Relaxed structures: Rb2ZrBr6

One point defect at a time was put into Rb2ZrBr6: Br vacancy (5-fold site); Zr vacancy; Ar interstitial. The perfect cell has 36 atoms. Its lattice was held, and the atoms relaxed.

Rb2ZrBr6 (I4/m), relaxed in r2SCAN+rVV10:
{"group": "I4/m", "cell": {"a": 7.437, "c": 10.774}, "sites": [["Br", "4e", 0, 0, 0.2445], ["Br", "8h", 0.2223, 0.7258, 0], ["Rb", "4d", 0, 0.5, 0.25], ["Zr", "2a", 0, 0, 0]]}

A neutral Br vacancy (5-fold site) in Rb2ZrBr6 (I4/m), 36-atom cell, spin-polarized, relaxed in r2SCAN:
{"group": "I4", "cell": {"a": 10.696, "c": 21.937}, "sites": [["Br", "2a", 0, 0, 0.1189], ["Br", "2a", 0, 0, 0.3729], ["Br", "2a", 0, 0, 0.8765], ["Br", "4b", 0, 0.5, 0.1287], ["Br", "4b", 0, 0.5, 0.3697], ["Br", "8c", 0.0064, 0.2526, 0.7463], ["Br", "8c", 0.0068, 0.2533, 0.2506], ["Br", "8c", 0.0228, 0.7546, 0.9974], ["Br", "8c", 0.0248, 0.7631, 0.5151], ["Rb", "8c", 0.2357, 0.7574, 0.1275], ["Rb", "8c", 0.2383, 0.2446, 0.871], ["Zr", "2a", 0, 0, 0.4877], ["Zr", "2a", 0, 0, 0.9975], ["Zr", "4b", 0, 0.5, 0.2484]]}

A neutral Br vacancy (5-fold site) in Rb2ZrBr6 (I4/m), 36-atom cell, spin-polarized, relaxed in PBEsol:
{"group": "I4", "cell": {"a": 10.549, "c": 21.599}, "sites": [["Br", "2a", 0, 0, 0.1206], ["Br", "2a", 0, 0, 0.3723], ["Br", "2a", 0, 0, 0.8754], ["Br", "4b", 0, 0.5, 0.1276], ["Br", "4b", 0, 0.5, 0.3709], ["Br", "8c", 0.0075, 0.2507, 0.7458], ["Br", "8c", 0.008, 0.2513, 0.2513], ["Br", "8c", 0.023, 0.7525, 0.9977], ["Br", "8c", 0.0266, 0.7632, 0.5146], ["Rb", "8c", 0.2331, 0.7597, 0.1289], ["Rb", "8c", 0.2356, 0.2404, 0.8693], ["Zr", "2a", 0, 0, 0.4875], ["Zr", "2a", 0, 0, 0.998], ["Zr", "4b", 0, 0.5, 0.2487]]}

A neutral Br vacancy (5-fold site) in Rb2ZrBr6 (I4/m), 36-atom cell, spin-polarized, relaxed in r2SCAN+rVV10:
{"group": "I4", "cell": {"a": 10.517, "c": 21.549}, "sites": [["Br", "2a", 0, 0, 0.1212], ["Br", "2a", 0, 0, 0.3701], ["Br", "2a", 0, 0, 0.8753], ["Br", "4b", 0, 0.5, 0.127], ["Br", "4b", 0, 0.5, 0.3718], ["Br", "8c", 0.0071, 0.2491, 0.7458], ["Br", "8c", 0.0075, 0.2501, 0.2509], ["Br", "8c", 0.0181, 0.7507, 0.9981], ["Br", "8c", 0.0203, 0.7586, 0.5135], ["Rb", "8c", 0.2378, 0.7574, 0.1271], ["Rb", "8c", 0.2408, 0.2456, 0.8727], ["Zr", "2a", 0, 0, 0.4865], ["Zr", "2a", 0, 0, 0.9981], ["Zr", "4b", 0, 0.5, 0.2486]]}

A neutral Ar interstitial in Rb2ZrBr6 (I4/m), 36-atom cell, relaxed in r2SCAN:
37
Lattice="7.563 -7.563 0 7.563 7.563 0 0 -7.563 10.9684" pbc="T T T"
Br 6.056 1.952 0.097
Br 9.059 5.479 0.179
Br 7.59 -0.505 2.471
Br 7.441 -7.28 2.562
Rb 7.669 -3.889 2.668
Rb 3.891 -0.111 2.668
Rb 11.231 0.112 2.668
Ar 8.793 2.55 2.668
Rb 6.7 4.643 2.668
Br 11.06 -3.661 2.774
Br 4.284 -3.81 2.865
Br 1.828 -2.276 5.239
Br 5.864 2.284 5.157
Br 9.788 -5.977 5.376
Zr 11.238 -3.81 5.434
Br 12.78 -1.633 5.421
Zr 4.014 -3.764 5.487
Br 5.469 -1.588 5.527
Br 2.459 -5.907 5.618
Br 6.11 -5.313 5.627
Br 9.139 -2.283 5.585
Rb 7.641 -11.429 7.881
Br 11.399 -3.905 8.04
Rb 11.304 -7.661 8.074
Br 3.909 -3.686 8.125
Br 7.466 -7.692 8.18
Rb 3.878 -7.524 8.231
Br 7.685 -0.056 8.264
Rb 7.646 -3.861 8.423
Br 6.063 -12.922 10.719
Br 9.093 -9.893 10.678
Br 9.686 -6.242 10.686
Br 5.368 -9.252 10.777
Zr 7.544 -7.798 10.818
Zr 7.59 -15.021 10.871
Br 12.976 -9 10.883
Br 2.194 -6.008 10.929

A neutral Ar interstitial in Rb2ZrBr6 (I4/m), 36-atom cell, relaxed in PBEsol:
37
Lattice="7.4596 -7.4596 0 7.4596 7.4596 0 0 -7.4596 10.7994" pbc="T T T"
Br 5.956 1.926 0.086
Br 8.948 5.399 0.163
Br 7.479 -0.498 2.45
Br 7.354 -7.178 2.538
Rb 7.562 -3.834 2.627
Rb 3.836 -0.108 2.627
Rb 11.081 0.107 2.627
Ar 8.674 2.514 2.627
Rb 6.602 4.586 2.627
Br 10.906 -3.626 2.715
Br 4.226 -3.751 2.804
Br 5.789 2.24 5.09
Br 1.802 -2.227 5.168
Br 9.631 -5.911 5.3
Br 12.609 -1.6 5.338
Zr 11.077 -3.762 5.358
Zr 3.967 -3.711 5.408
Br 5.42 -1.555 5.442
Br 2.412 -5.829 5.545
Br 6.038 -5.265 5.533
Br 8.997 -2.236 5.496
Rb 7.538 -11.266 7.765
Rb 11.153 -7.559 7.944
Br 11.234 -3.849 7.946
Br 7.359 -7.606 8.026
Br 3.875 -3.631 8.027
Rb 3.828 -7.425 8.109
Br 7.577 -0.046 8.107
Rb 7.535 -3.81 8.288
Br 8.993 -9.769 10.52
Br 9.558 -6.144 10.508
Br 5.964 -12.729 10.558
Br 5.283 -9.152 10.611
Zr 7.439 -7.698 10.645
Zr 7.49 -14.808 10.695
Br 12.788 -8.881 10.716
Br 2.18 -5.903 10.754

A neutral Ar interstitial in Rb2ZrBr6 (I4/m), 36-atom cell, relaxed in r2SCAN+rVV10:
37
Lattice="7.4367 -7.4367 0 7.4367 7.4367 0 0 -7.4367 10.7745" pbc="T T T"
Br 5.929 1.968 0.115
Br 8.959 5.358 0.159
Br 7.451 -0.482 2.484
Br 7.352 -7.165 2.55
Rb 7.536 -3.819 2.621
Rb 3.804 -0.087 2.621
Rb 11.059 0.094 2.621
Ar 8.648 2.505 2.621
Rb 6.596 4.558 2.621
Br 10.881 -3.635 2.691
Br 4.199 -3.734 2.757
Br 1.748 -2.212 5.127
Br 5.795 2.194 5.082
Br 9.585 -5.895 5.309
Zr 11.062 -3.753 5.346
Br 12.617 -1.592 5.334
Zr 3.918 -3.716 5.373
Br 5.396 -1.563 5.423
Br 2.353 -5.842 5.523
Br 5.991 -5.285 5.495
Br 8.986 -2.199 5.469
Rb 7.51 -11.222 7.773
Rb 11.143 -7.52 7.936
Br 11.202 -3.818 7.948
Br 7.362 -7.553 8.009
Br 3.833 -3.645 8.007
Rb 3.8 -7.426 8.08
Br 7.535 -0.049 8.068
Rb 7.502 -3.793 8.243
Br 5.916 -12.706 10.547
Br 9.002 -9.711 10.521
Br 9.559 -6.073 10.493
Br 5.28 -9.116 10.593
Zr 7.433 -7.637 10.644
Br 12.746 -8.9 10.682
Zr 0.033 -7.345 10.67
Br 2.175 -5.868 10.707
